Relaxed structures from a DFT study of the etch step (*N)ZrF3 + HF(g) → *NH + ZrF4(g) (HF breaking the last Zr-N back bond; once the site has reacted with 2 HF; Zr in place of the reacting Si atom; the site also has a dative bond to *NH2) on β-Si3N4(0001) with 6.0 NH2 and 6.0 NH per nm²

They can include metastable forms, forms that only their symmetry keeps from distorting, and reference structures, such as a clean host or a free molecule. Many lattices were held, and may come from another functional. Learned potentials proposed many of the starting structures, and made any amorphous part.

A slab (4 F, 46 H, 68 N, 44 Si and 1 Zr atoms), relaxed in r2SCAN+rVV10 with the first 60 atoms held:
163
Lattice="13.1581 0 0 -6.5791 11.3953 0 0 0 25" pbc="T T F"
H 10.907 0.976 6
H 6.859 1.361 6
H 1.971 1.461 6
H 4.328 4.775 6
H 0.28 5.159 6
H 8.55 5.26 6
H -2.251 8.573 6
H 6.859 8.958 6
H 1.971 9.058 6
H 4.546 1.866 6.36
H -0.657 2.727 6.36
H 9.269 3.005 6.359
H -2.033 5.664 6.36
H 5.922 6.525 6.36
H 2.689 6.803 6.359
H 4.546 9.463 6.36
H -0.657 10.323 6.36
H -3.89 10.602 6.359
N 8.772 0 7.197
Si 10.487 0.212 7.197
Si 7.731 1.379 7.197
Si 1.52 2.207 7.197
N -0.203 2.392 7.197
N 4.609 2.426 7.197
N 8.752 2.779 7.197
N 2.193 3.798 7.197
Si 3.908 4.011 7.197
Si 1.152 5.177 7.197
Si 8.099 6.006 7.197
N -1.97 6.225 7.197
N 6.376 6.191 7.197
N 2.173 6.577 7.197
N -4.386 7.597 7.197
Si -2.672 7.809 7.197
Si 7.731 8.975 7.197
Si 1.52 9.804 7.197
N -0.203 9.989 7.197
N 4.609 10.023 7.197
N -4.406 10.375 7.197
N 4.386 0 8.649
N 10.985 1.02 8.649
N 1.97 1.372 8.649
N 6.783 1.406 8.649
Si 5.059 1.591 8.649
Si -1.152 2.42 8.649
Si 9.251 3.586 8.649
N -2.193 3.799 8.649
N 4.406 4.818 8.649
N 0.203 5.205 8.649
N 8.549 5.171 8.649
Si -1.52 5.389 8.649
Si 5.427 6.218 8.649
Si 2.672 7.384 8.649
N 4.386 7.597 8.649
N -2.173 8.617 8.649
N 1.97 8.969 8.649
N 6.782 9.003 8.649
Si 5.059 9.188 8.649
Si -1.152 10.017 8.649
Si -3.908 11.183 8.649
N 8.776 0.01 10.115
Si 10.494 0.202 10.105
Si 7.739 1.395 10.099
Si 1.515 2.218 10.09
N -0.218 2.401 10.111
N 4.627 2.418 10.088
N 8.769 2.795 10.1
N 2.198 3.805 10.144
Si 3.923 4 10.112
Si 1.163 5.188 10.098
Si 8.082 6.005 10.098
N -1.958 6.207 10.097
N 6.357 6.182 10.095
N 2.175 6.597 10.101
N 8.772 7.589 10.114
Si -2.669 7.796 10.103
Si 7.737 8.975 10.099
Si 1.508 9.817 10.095
N -0.216 9.985 10.093
N 4.621 10.013 10.096
N -4.393 10.371 10.096
N 2.016 1.355 11.463
N 6.791 1.425 11.544
Si 5.071 1.571 11.54
N 8.549 5.183 11.55
Si 2.666 7.432 11.548
N 1.967 9.001 11.544
N 6.798 8.994 11.549
Si -3.892 11.181 11.548
N 10.986 1.001 11.573
Si -1.163 2.408 11.562
Si 9.246 3.606 11.562
N 4.405 4.797 11.573
N 0.219 5.192 11.559
Si -1.505 5.392 11.56
Si 5.412 6.2 11.56
N 4.385 7.597 11.65
N -2.175 8.593 11.555
Si 5.087 9.18 11.552
Si -1.159 9.985 11.557
N -2.176 11.375 11.642
N -2.18 3.795 11.689
H 2.309 2.001 12.195
H 0.313 1.366 12.903
N 4.524 2.426 12.903
N 8.725 2.735 12.936
N -2.02 6.246 12.944
N 6.438 6.23 12.923
N -0.161 9.975 12.941
N 4.589 10.053 12.938
N -4.476 10.388 12.946
Si 10.437 0.192 13.023
Si 7.699 1.365 13.012
Si 1.183 5.208 12.989
Si 8.128 6.037 13.003
N 2.109 6.628 12.95
Si -2.674 7.833 13.045
Si 7.72 8.981 13.026
Si 1.53 9.798 13.022
N 8.738 0.002 13.128
N -0.205 2.243 13.063
Si 3.932 4.018 13.071
N -4.381 7.626 13.136
N 2.242 3.924 13.332
H 4.23 1.803 13.65
H -2.529 5.63 13.584
H 6.09 6.88 13.628
H 4.21 9.416 13.639
H -0.524 10.616 13.646
H -0.976 2.027 13.719
H 9.403 2.822 13.686
H 2.8 6.68 13.693
H -4.259 10.882 13.805
H -0.797 5.238 14.333
N 6.717 1.299 14.426
N 8.703 5.222 14.416
N 6.748 8.889 14.446
N 10.838 0.974 14.504
N 4.581 4.668 14.514
N 0.192 5.038 14.452
H 5.55 4.955 14.498
N -2.185 8.514 14.537
N 2.129 9.043 14.45
H 6.093 2.064 14.645
H -1.206 8.753 14.62
H 6.09 9.63 14.637
H 8.294 4.33 14.656
F 2.281 1.291 14.797
H 1.804 8.141 14.761
Zr 1.228 2.943 14.884
H -2.748 9.264 14.916
H 11.678 0.842 15.05
H 10.078 1.201 15.128
H 4.036 5.289 15.096
H 0.522 5.68 15.172
H 8.793 5.813 15.233
H 2.268 9.665 15.236
H 7.157 0.931 15.258
H 7.247 8.615 15.283
F -0.353 2.357 15.904
F 2.408 6.278 16.144
F 2.048 3.886 16.444
H 2.313 5.349 16.39

A slab (4 F, 46 H, 68 N, 44 Si and 1 Zr atoms), relaxed in r2SCAN+rVV10 with the first 60 atoms held:
163
Lattice="13.1581 0 0 -6.5791 11.3953 0 0 0 25" pbc="T T F"
H 10.907 0.976 6
H 6.859 1.361 6
H 1.971 1.461 6
H 4.328 4.775 6
H 0.28 5.159 6
H 8.55 5.26 6
H -2.251 8.573 6
H 6.859 8.958 6
H 1.971 9.058 6
H 4.546 1.866 6.36
H -0.657 2.727 6.36
H 9.269 3.005 6.359
H -2.033 5.664 6.36
H 5.922 6.525 6.36
H 2.689 6.803 6.359
H 4.546 9.463 6.36
H -0.657 10.323 6.36
H -3.89 10.602 6.359
N 8.772 0 7.197
Si 10.487 0.212 7.197
Si 7.731 1.379 7.197
Si 1.52 2.207 7.197
N -0.203 2.392 7.197
N 4.609 2.426 7.197
N 8.752 2.779 7.197
N 2.193 3.798 7.197
Si 3.908 4.011 7.197
Si 1.152 5.177 7.197
Si 8.099 6.006 7.197
N -1.97 6.225 7.197
N 6.376 6.191 7.197
N 2.173 6.577 7.197
N -4.386 7.597 7.197
Si -2.672 7.809 7.197
Si 7.731 8.975 7.197
Si 1.52 9.804 7.197
N -0.203 9.989 7.197
N 4.609 10.023 7.197
N -4.406 10.375 7.197
N 4.386 0 8.649
N 10.985 1.02 8.649
N 1.97 1.372 8.649
N 6.783 1.406 8.649
Si 5.059 1.591 8.649
Si -1.152 2.42 8.649
Si 9.251 3.586 8.649
N -2.193 3.799 8.649
N 4.406 4.818 8.649
N 0.203 5.205 8.649
N 8.549 5.171 8.649
Si -1.52 5.389 8.649
Si 5.427 6.218 8.649
Si 2.672 7.384 8.649
N 4.386 7.597 8.649
N -2.173 8.617 8.649
N 1.97 8.969 8.649
N 6.782 9.003 8.649
Si 5.059 9.188 8.649
Si -1.152 10.017 8.649
Si -3.908 11.183 8.649
N 8.773 0.006 10.12
Si 10.489 0.198 10.098
Si 7.741 1.397 10.101
Si 1.516 2.213 10.086
N -0.216 2.395 10.093
N 4.642 2.422 10.097
N 8.763 2.798 10.101
N 2.198 3.803 10.148
Si 3.921 3.998 10.108
Si 1.162 5.187 10.105
Si 8.083 6.005 10.105
N -1.941 6.219 10.096
N 6.355 6.184 10.092
N 2.167 6.599 10.102
N 8.775 7.588 10.109
Si -2.667 7.8 10.105
Si 7.739 8.972 10.1
Si 1.505 9.812 10.098
N -0.218 9.981 10.096
N 4.621 10.015 10.096
N -4.385 10.367 10.1
N 2.067 1.362 11.444
Si 5.093 1.573 11.549
Si -1.196 2.417 11.523
Si 5.407 6.22 11.549
N 6.795 8.982 11.545
N 10.978 1.008 11.562
N 6.813 1.428 11.562
Si 9.239 3.622 11.56
N -2.191 3.808 11.622
N 4.39 4.813 11.566
N 0.227 5.173 11.579
N 8.53 5.19 11.566
Si -1.502 5.389 11.554
Si 2.66 7.427 11.553
N 4.374 7.607 11.641
N -2.178 8.595 11.564
N 1.958 8.996 11.553
Si 5.089 9.185 11.554
Si -1.152 9.982 11.567
Si -3.88 11.179 11.552
N -2.161 11.38 11.653
H 2.392 1.998 12.169
H 0.708 2.808 12.777
N -0.163 2.288 12.928
N 4.565 2.45 12.92
N 8.777 2.736 12.947
N -2.019 6.24 12.938
N 6.409 6.226 12.916
N -0.148 9.989 12.948
N 4.607 10.074 12.935
Si 10.46 0.211 13.01
H 0.171 1.321 12.969
Si 7.736 1.384 13.028
Si 1.16 5.203 13.038
Si 8.097 6.045 13.034
N 2.142 6.587 12.954
Si -2.687 7.819 13.047
Si 7.717 8.988 13.03
Si 1.544 9.807 13.029
N -4.487 10.409 12.956
Si 3.967 4.045 13.056
N -4.391 7.631 13.115
N 8.764 0.009 13.157
N 2.252 3.892 13.306
H -2.384 5.579 13.626
H 2.908 6.55 13.629
H 4.393 1.837 13.709
H 9.426 2.928 13.711
H 6.024 6.808 13.657
H 4.315 9.44 13.678
H -0.523 10.619 13.655
H -4.531 10.997 13.783
H 2.087 3.439 14.209
N 6.755 1.331 14.45
N 0.132 5.031 14.447
H -0.654 5.676 14.45
N 2.127 9.019 14.446
N 10.987 0.959 14.529
N 4.465 4.879 14.475
N 8.461 5.31 14.528
N -2.189 8.486 14.54
N 6.765 8.922 14.462
H -1.219 8.757 14.622
H 6.225 2.158 14.692
H 8.351 4.319 14.669
H 5.445 5.036 14.666
H 1.791 8.093 14.661
F 10.928 3.684 14.811
H 6.351 9.792 14.771
H -2.782 9.19 14.958
H 11.461 0.249 15.085
F 0.435 0.879 15.086
H 10.194 1.271 15.084
H 9.182 5.678 15.13
Zr -0.545 2.646 15.211
H 7.251 8.484 15.236
H 7.223 0.966 15.27
H 3.949 4.663 15.319
H 0.681 5.163 15.294
H 2.168 9.597 15.275
F 1.182 3.248 16.013
F 11.8 2.183 16.906

A slab (4 F, 46 H, 68 N, 44 Si and 1 Zr atoms), relaxed in r2SCAN+rVV10 with the first 60 atoms held:
163
Lattice="13.1581 0 0 -6.5791 11.3953 0 0 0 25" pbc="T T F"
H 10.907 0.976 6
H 6.859 1.361 6
H 1.971 1.461 6
H 4.328 4.775 6
H 0.28 5.159 6
H 8.55 5.26 6
H -2.251 8.573 6
H 6.859 8.958 6
H 1.971 9.058 6
H 4.546 1.866 6.36
H -0.657 2.727 6.36
H 9.269 3.005 6.359
H -2.033 5.664 6.36
H 5.922 6.525 6.36
H 2.689 6.803 6.359
H 4.546 9.463 6.36
H -0.657 10.323 6.36
H -3.89 10.602 6.359
N 8.772 0 7.197
Si 10.487 0.212 7.197
Si 7.731 1.379 7.197
Si 1.52 2.207 7.197
N -0.203 2.392 7.197
N 4.609 2.426 7.197
N 8.752 2.779 7.197
N 2.193 3.798 7.197
Si 3.908 4.011 7.197
Si 1.152 5.177 7.197
Si 8.099 6.006 7.197
N -1.97 6.225 7.197
N 6.376 6.191 7.197
N 2.173 6.577 7.197
N -4.386 7.597 7.197
Si -2.672 7.809 7.197
Si 7.731 8.975 7.197
Si 1.52 9.804 7.197
N -0.203 9.989 7.197
N 4.609 10.023 7.197
N -4.406 10.375 7.197
N 4.386 0 8.649
N 10.985 1.02 8.649
N 1.97 1.372 8.649
N 6.783 1.406 8.649
Si 5.059 1.591 8.649
Si -1.152 2.42 8.649
Si 9.251 3.586 8.649
N -2.193 3.799 8.649
N 4.406 4.818 8.649
N 0.203 5.205 8.649
N 8.549 5.171 8.649
Si -1.52 5.389 8.649
Si 5.427 6.218 8.649
Si 2.672 7.384 8.649
N 4.386 7.597 8.649
N -2.173 8.617 8.649
N 1.97 8.969 8.649
N 6.782 9.003 8.649
Si 5.059 9.188 8.649
Si -1.152 10.017 8.649
Si -3.908 11.183 8.649
N 8.773 0.011 10.11
Si 10.492 0.201 10.104
Si 7.737 1.396 10.102
Si 1.51 2.217 10.088
N -0.22 2.405 10.112
N 4.624 2.415 10.094
N 8.769 2.795 10.099
N 2.196 3.806 10.143
Si 3.918 3.995 10.101
Si 1.162 5.193 10.101
Si 8.088 6.002 10.099
N -1.953 6.205 10.101
N 6.362 6.177 10.092
N 2.174 6.599 10.102
N 8.773 7.585 10.108
Si -2.671 7.791 10.1
Si 7.739 8.972 10.102
Si 1.508 9.818 10.099
N -0.219 9.986 10.094
N 4.625 10.017 10.096
N -4.398 10.371 10.091
N 2.003 1.349 11.456
Si 5.07 1.558 11.544
Si 5.416 6.214 11.546
Si 2.669 7.445 11.544
N 1.968 9.009 11.549
Si 5.096 9.179 11.548
N 10.985 0.994 11.575
N 6.787 1.428 11.551
Si -1.167 2.4 11.564
Si 9.247 3.603 11.561
N 4.413 4.797 11.566
N 0.228 5.205 11.573
N 8.543 5.179 11.553
Si -1.5 5.391 11.568
N 4.388 7.599 11.612
N -2.187 8.588 11.552
N 6.807 8.985 11.555
Si -1.17 9.98 11.551
Si -3.91 11.174 11.551
N -2.191 11.37 11.648
N -2.177 3.794 11.688
H 2.218 1.983 12.221
N 4.52 2.406 12.932
N 8.725 2.731 12.929
N 6.414 6.201 12.929
N -0.171 9.936 12.921
N 4.587 10.043 12.932
N -4.485 10.382 12.945
Si 10.436 0.179 13.027
H 0.266 1.343 12.952
Si 7.704 1.359 13.025
Si 3.903 3.991 13
Si 1.21 5.229 12.993
Si 8.109 6.02 13.011
N -2.017 6.243 12.959
N 2.152 6.634 12.956
Si -2.689 7.831 13.033
Si 1.515 9.802 13.04
N -0.222 2.243 13.073
N 8.766 7.6 13.134
Si 7.722 8.975 13.054
N 2.161 11.392 13.11
N 2.245 3.917 13.303
H 4.047 1.772 13.574
H -2.545 5.625 13.583
H -1.002 2.067 13.73
H 9.405 2.798 13.68
H 2.868 6.745 13.681
H 5.957 6.714 13.682
H 4.42 9.401 13.703
H -0.648 10.312 13.732
H -3.968 10.625 13.784
N 8.668 5.201 14.427
H -0.746 5.31 14.357
N 10.814 0.971 14.513
N 6.837 1.384 14.5
N 4.582 4.729 14.508
N 0.234 5.063 14.472
N -2.252 8.69 14.457
N 6.893 9.059 14.549
H 5.954 1.863 14.576
H 8.321 4.273 14.626
H 5.584 4.562 14.585
N 1.891 9.106 14.556
F 2.334 1.336 14.723
H 4.457 5.932 14.672
H 1.835 8.109 14.688
H 6.386 9.92 14.704
F 4.388 7.129 14.8
H -1.302 8.645 14.797
Zr 1.235 2.944 14.901
H 6.324 8.295 14.897
H 6.899 0.588 15.118
H 11.654 0.865 15.065
H 10.032 1.127 15.134
H 2.654 9.481 15.099
H 0.592 5.658 15.218
H -2.917 8.62 15.216
H 4.109 4.303 15.31
H 8.681 5.774 15.262
F -0.321 2.363 15.951
F 2.302 3.827 16.274

A slab (4 F, 46 H, 68 N, 44 Si and 1 Zr atoms), relaxed in r2SCAN+rVV10 with the first 60 atoms held:
163
Lattice="13.1581 0 0 -6.5791 11.3953 0 0 0 25" pbc="T T F"
H 10.907 0.976 6
H 6.859 1.361 6
H 1.971 1.461 6
H 4.328 4.775 6
H 0.28 5.159 6
H 8.55 5.26 6
H -2.251 8.573 6
H 6.859 8.958 6
H 1.971 9.058 6
H 4.546 1.866 6.36
H -0.657 2.727 6.36
H 9.269 3.005 6.359
H -2.033 5.664 6.36
H 5.922 6.525 6.36
H 2.689 6.803 6.359
H 4.546 9.463 6.36
H -0.657 10.323 6.36
H -3.89 10.602 6.359
N 8.772 0 7.197
Si 10.487 0.212 7.197
Si 7.731 1.379 7.197
Si 1.52 2.207 7.197
N -0.203 2.392 7.197
N 4.609 2.426 7.197
N 8.752 2.779 7.197
N 2.193 3.798 7.197
Si 3.908 4.011 7.197
Si 1.152 5.177 7.197
Si 8.099 6.006 7.197
N -1.97 6.225 7.197
N 6.376 6.191 7.197
N 2.173 6.577 7.197
N -4.386 7.597 7.197
Si -2.672 7.809 7.197
Si 7.731 8.975 7.197
Si 1.52 9.804 7.197
N -0.203 9.989 7.197
N 4.609 10.023 7.197
N -4.406 10.375 7.197
N 4.386 0 8.649
N 10.985 1.02 8.649
N 1.97 1.372 8.649
N 6.783 1.406 8.649
Si 5.059 1.591 8.649
Si -1.152 2.42 8.649
Si 9.251 3.586 8.649
N -2.193 3.799 8.649
N 4.406 4.818 8.649
N 0.203 5.205 8.649
N 8.549 5.171 8.649
Si -1.52 5.389 8.649
Si 5.427 6.218 8.649
Si 2.672 7.384 8.649
N 4.386 7.597 8.649
N -2.173 8.617 8.649
N 1.97 8.969 8.649
N 6.782 9.003 8.649
Si 5.059 9.188 8.649
Si -1.152 10.017 8.649
Si -3.908 11.183 8.649
N 8.774 0.012 10.112
Si 10.493 0.201 10.105
Si 7.738 1.396 10.099
Si 1.513 2.218 10.089
N -0.219 2.404 10.11
N 4.625 2.416 10.091
N 8.768 2.796 10.099
N 2.199 3.806 10.144
Si 3.921 3.997 10.105
Si 1.162 5.19 10.1
Si 8.084 6.001 10.101
N -1.956 6.203 10.1
N 6.359 6.181 10.095
N 2.173 6.598 10.1
N 8.773 7.586 10.12
Si -2.667 7.791 10.102
Si 7.74 8.974 10.1
Si 1.508 9.818 10.098
N -0.217 9.984 10.091
N 4.625 10.015 10.096
N -4.396 10.371 10.089
N 2.004 1.348 11.456
N 6.787 1.429 11.545
Si 5.069 1.561 11.541
Si 2.663 7.44 11.546
N 1.969 9.009 11.549
Si 5.091 9.178 11.55
Si -3.904 11.177 11.546
N 10.989 0.992 11.576
Si -1.163 2.399 11.563
Si 9.244 3.602 11.564
N 4.417 4.797 11.571
N 0.222 5.19 11.566
N 8.54 5.178 11.557
Si -1.502 5.385 11.566
Si 5.416 6.212 11.557
N 4.385 7.599 11.629
N -2.175 8.585 11.554
N 6.805 8.993 11.554
Si -1.164 9.983 11.551
N -2.186 11.37 11.641
N -2.181 3.789 11.689
H 2.231 1.983 12.219
N 4.52 2.407 12.921
N 8.726 2.728 12.937
N 6.418 6.22 12.938
N 2.119 6.635 12.945
N -0.169 9.958 12.925
N 4.593 10.043 12.94
N -4.473 10.377 12.938
Si 10.439 0.182 13.027
H 0.264 1.342 12.961
Si 7.699 1.355 13.015
Si 3.915 3.997 13.019
Si 1.201 5.217 12.989
Si 8.113 6.025 13.014
N -2.022 6.236 12.953
Si -2.673 7.832 13.037
Si 7.726 8.975 13.035
Si 1.517 9.8 13.037
N 8.742 0 13.116
N -0.217 2.247 13.069
N -4.38 7.607 13.171
N 2.249 3.917 13.307
H 4.098 1.77 13.592
H -2.548 5.618 13.578
H 6.059 6.87 13.641
H -0.993 2.091 13.732
H 9.439 2.755 13.66
H 2.808 6.743 13.697
H 4.319 9.387 13.669
H -0.571 10.518 13.671
H -3.931 10.596 13.768
N 6.745 1.287 14.433
N 8.678 5.188 14.419
H -0.75 5.296 14.365
N -2.222 8.701 14.448
N 6.76 8.878 14.448
N 10.812 0.974 14.514
N 4.588 4.735 14.498
H 5.605 4.703 14.517
N 0.232 5.052 14.473
N 1.947 9.121 14.544
H 6.009 1.941 14.639
H 8.34 4.25 14.585
F 2.346 1.331 14.734
H 1.988 8.135 14.733
H -1.242 8.79 14.679
H 6.118 9.616 14.691
H 4.284 6.035 14.786
Zr 1.255 2.944 14.906
F 4.02 7.054 15.005
H 11.664 0.903 15.053
H 10.034 1.104 15.146
H 2.608 9.616 15.124
H 7.071 0.771 15.235
H 0.596 5.661 15.205
H 4.208 4.251 15.313
H 8.67 5.736 15.271
H -2.777 8.506 15.27
H 7.191 8.48 15.27
F -0.313 2.339 15.938
F 2.293 3.808 16.305

A slab (4 F, 46 H, 68 N, 44 Si and 1 Zr atoms), relaxed in r2SCAN+rVV10 with the first 60 atoms held:
163
Lattice="13.1581 0 0 -6.5791 11.3953 0 0 0 25" pbc="T T F"
H 10.907 0.976 6
H 6.859 1.361 6
H 1.971 1.461 6
H 4.328 4.775 6
H 0.28 5.159 6
H 8.55 5.26 6
H -2.251 8.573 6
H 6.859 8.958 6
H 1.971 9.058 6
H 4.546 1.866 6.36
H -0.657 2.727 6.36
H 9.269 3.005 6.359
H -2.033 5.664 6.36
H 5.922 6.525 6.36
H 2.689 6.803 6.359
H 4.546 9.463 6.36
H -0.657 10.323 6.36
H -3.89 10.602 6.359
N 8.772 0 7.197
Si 10.487 0.212 7.197
Si 7.731 1.379 7.197
Si 1.52 2.207 7.197
N -0.203 2.392 7.197
N 4.609 2.426 7.197
N 8.752 2.779 7.197
N 2.193 3.798 7.197
Si 3.908 4.011 7.197
Si 1.152 5.177 7.197
Si 8.099 6.006 7.197
N -1.97 6.225 7.197
N 6.376 6.191 7.197
N 2.173 6.577 7.197
N -4.386 7.597 7.197
Si -2.672 7.809 7.197
Si 7.731 8.975 7.197
Si 1.52 9.804 7.197
N -0.203 9.989 7.197
N 4.609 10.023 7.197
N -4.406 10.375 7.197
N 4.386 0 8.649
N 10.985 1.02 8.649
N 1.97 1.372 8.649
N 6.783 1.406 8.649
Si 5.059 1.591 8.649
Si -1.152 2.42 8.649
Si 9.251 3.586 8.649
N -2.193 3.799 8.649
N 4.406 4.818 8.649
N 0.203 5.205 8.649
N 8.549 5.171 8.649
Si -1.52 5.389 8.649
Si 5.427 6.218 8.649
Si 2.672 7.384 8.649
N 4.386 7.597 8.649
N -2.173 8.617 8.649
N 1.97 8.969 8.649
N 6.782 9.003 8.649
Si 5.059 9.188 8.649
Si -1.152 10.017 8.649
Si -3.908 11.183 8.649
N 8.774 0.007 10.121
Si 10.493 0.2 10.104
Si 7.738 1.394 10.1
Si 1.515 2.218 10.09
N -0.218 2.401 10.111
N 4.626 2.417 10.09
N 8.769 2.793 10.1
N 2.198 3.805 10.141
Si 3.922 3.999 10.107
Si 1.164 5.189 10.096
Si 8.084 6.005 10.098
N -1.957 6.209 10.096
N 6.359 6.183 10.093
N 2.175 6.597 10.1
N 8.773 7.589 10.114
Si -2.668 7.798 10.103
Si 7.738 8.975 10.099
Si 1.506 9.813 10.098
N -0.218 9.986 10.094
N 4.621 10.013 10.096
N -4.393 10.372 10.098
N 2.012 1.356 11.464
N 6.789 1.427 11.546
Si 5.07 1.577 11.547
N 8.549 5.182 11.549
N 1.961 8.992 11.548
N 6.797 8.992 11.549
N 10.986 0.998 11.574
Si -1.167 2.406 11.56
Si 9.245 3.605 11.562
N 4.409 4.8 11.563
N 0.217 5.194 11.554
Si -1.506 5.392 11.558
Si 5.417 6.204 11.557
Si 2.668 7.425 11.553
N 4.386 7.597 11.645
N -2.177 8.596 11.556
Si 5.087 9.179 11.551
Si -1.16 9.988 11.56
Si -3.896 11.183 11.551
N -2.18 3.794 11.688
N -2.178 11.38 11.651
H 2.284 2.007 12.199
H 0.285 1.349 12.918
N 4.526 2.437 12.918
N 8.729 2.73 12.937
N -2.02 6.247 12.942
N 6.437 6.219 12.923
N -0.161 9.977 12.942
N 4.589 10.05 12.939
N -4.483 10.389 12.948
Si 10.437 0.188 13.024
Si 7.701 1.361 13.012
Si 3.919 4.035 13.048
Si 1.184 5.202 12.98
Si 8.127 6.035 13.003
N 2.138 6.604 12.956
Si -2.675 7.833 13.045
Si 7.717 8.978 13.028
Si 1.529 9.791 13.027
N -0.219 2.236 13.069
N -4.382 7.625 13.136
N 2.16 11.393 13.134
N 2.229 3.894 13.294
H 4.17 1.805 13.629
H -2.532 5.632 13.581
H 2.893 6.553 13.643
H 6.079 6.862 13.63
H 4.199 9.411 13.635
H -0.523 10.614 13.649
H -0.999 2.035 13.72
H 9.42 2.802 13.678
H -4.253 10.873 13.81
H -0.798 5.219 14.316
N 6.715 1.294 14.422
N 4.456 4.9 14.432
N 0.192 5.029 14.442
N 8.709 5.22 14.413
N 6.746 8.879 14.446
N 2.133 9.032 14.446
N 10.834 0.985 14.503
N -2.185 8.51 14.537
H 6.072 2.051 14.607
H 8.314 4.32 14.646
H 5.44 5.079 14.563
H -1.202 8.732 14.629
H 6.079 9.611 14.641
H 1.862 8.099 14.719
F 2.31 1.307 14.791
Zr 1.219 2.939 14.86
H -2.739 9.264 14.918
H 11.672 0.848 15.052
H 10.065 1.164 15.133
H 0.51 5.684 15.16
H 8.801 5.807 15.233
H 7.157 0.964 15.269
H 3.982 4.696 15.302
H 7.237 8.593 15.282
H 2.23 9.634 15.253
F -0.327 2.353 15.933
F 2.167 3.908 16.34
F 1.93 6.383 16.432
H 2.086 5.447 16.529

A slab (46 H, 68 N and 44 Si atoms), relaxed in r2SCAN+rVV10 with the first 60 atoms held:
158
Lattice="13.1581 0 0 -6.5791 11.3953 0 0 0 25" pbc="T T F"
H 10.907 0.976 6
H 6.859 1.361 6
H 1.971 1.461 6
H 4.328 4.775 6
H 0.28 5.159 6
H 8.55 5.26 6
H -2.251 8.573 6
H 6.859 8.958 6
H 1.971 9.058 6
H 4.546 1.866 6.36
H -0.657 2.727 6.36
H 9.269 3.005 6.359
H -2.033 5.664 6.36
H 5.922 6.525 6.36
H 2.689 6.803 6.359
H 4.546 9.463 6.36
H -0.657 10.323 6.36
H -3.89 10.602 6.359
N 8.772 0 7.197
Si 10.487 0.212 7.197
Si 7.731 1.379 7.197
Si 1.52 2.207 7.197
N -0.203 2.392 7.197
N 4.609 2.426 7.197
N 8.752 2.779 7.197
N 2.193 3.798 7.197
Si 3.908 4.011 7.197
Si 1.152 5.177 7.197
Si 8.099 6.006 7.197
N -1.97 6.225 7.197
N 6.376 6.191 7.197
N 2.173 6.577 7.197
N -4.386 7.597 7.197
Si -2.672 7.809 7.197
Si 7.731 8.975 7.197
Si 1.52 9.804 7.197
N -0.203 9.989 7.197
N 4.609 10.023 7.197
N -4.406 10.375 7.197
N 4.386 0 8.649
N 10.985 1.02 8.649
N 1.97 1.372 8.649
N 6.783 1.406 8.649
Si 5.059 1.591 8.649
Si -1.152 2.42 8.649
Si 9.251 3.586 8.649
N -2.193 3.799 8.649
N 4.406 4.818 8.649
N 0.203 5.205 8.649
N 8.549 5.171 8.649
Si -1.52 5.389 8.649
Si 5.427 6.218 8.649
Si 2.672 7.384 8.649
N 4.386 7.597 8.649
N -2.173 8.617 8.649
N 1.97 8.969 8.649
N 6.782 9.003 8.649
Si 5.059 9.188 8.649
Si -1.152 10.017 8.649
Si -3.908 11.183 8.649
N 8.771 0.003 10.123
Si 10.491 0.201 10.1
Si 7.741 1.395 10.099
Si 1.5 2.216 10.088
N -0.224 2.391 10.101
N 4.631 2.419 10.096
N 8.761 2.797 10.098
Si 3.918 4.001 10.11
Si 1.16 5.19 10.111
Si 8.087 6.003 10.101
N -1.954 6.21 10.097
N 6.362 6.189 10.091
N 2.183 6.591 10.096
N 8.774 7.591 10.13
Si -2.664 7.794 10.101
Si 7.738 8.979 10.101
Si 1.509 9.809 10.097
N -0.215 9.985 10.092
N 4.619 10.012 10.094
N -4.39 10.369 10.09
N 2.197 3.802 10.153
N 2.031 1.342 11.448
Si 5.079 1.573 11.544
Si 2.676 7.412 11.548
N 1.959 8.98 11.549
Si -3.887 11.169 11.544
N 10.976 1.002 11.555
N 6.796 1.422 11.555
Si -1.168 2.403 11.573
Si 9.252 3.605 11.561
N 4.422 4.803 11.571
N 0.226 5.218 11.577
N 8.54 5.18 11.557
Si -1.498 5.387 11.563
Si 5.424 6.216 11.554
N 4.394 7.605 11.642
N -2.167 8.6 11.553
N 6.803 9.031 11.56
Si 5.082 9.195 11.558
Si -1.148 9.991 11.556
N -2.185 3.801 11.662
N -2.17 11.378 11.658
H 2.442 1.984 12.118
N 4.51 2.435 12.914
N 8.751 2.73 12.941
N 6.44 6.246 12.922
N -2.028 6.256 12.937
N 2.184 6.553 12.939
N -0.151 9.99 12.942
N 4.563 10.059 12.938
Si 10.466 0.233 13.025
Si 7.725 1.365 13.013
H 0.574 1.721 12.975
N -0.247 2.309 12.998
Si 8.128 6.033 13.01
Si -2.677 7.836 13.021
Si 7.728 8.992 13.03
Si 1.543 9.8 13.017
N -4.417 10.373 12.963
Si 3.963 4.052 13.064
Si 1.145 5.202 13.052
N -4.381 7.624 13.181
N 2.179 11.392 13.172
N 2.271 3.945 13.355
H 9.513 2.656 13.619
H -0.217 3.099 13.633
H -2.48 5.623 13.601
H 2.942 6.526 13.62
H 6.092 6.914 13.611
H 4.166 9.422 13.629
H -0.508 10.652 13.631
H 4.324 1.811 13.691
H 1.916 3.05 13.654
H -3.681 10.341 13.669
N 6.715 1.323 14.426
N 0.108 5.1 14.425
N 8.686 5.198 14.417
N -2.232 8.728 14.435
N 6.721 8.899 14.433
N 2.109 8.982 14.431
N 10.832 1.123 14.457
H 8.408 4.234 14.534
N 4.533 4.885 14.455
H -0.65 5.763 14.505
H 11.778 1.455 14.576
H 6.166 2.155 14.607
H 5.512 5.093 14.582
H 1.785 8.037 14.584
H -1.246 8.895 14.587
H 6.078 9.667 14.577
H 10.426 0.758 15.308
H 7.229 1.064 15.26
H 4.044 4.7 15.318
H 0.583 4.952 15.304
H 8.613 5.72 15.28
H -2.681 8.398 15.28
H 7.233 8.696 15.282
H 2.054 9.533 15.278
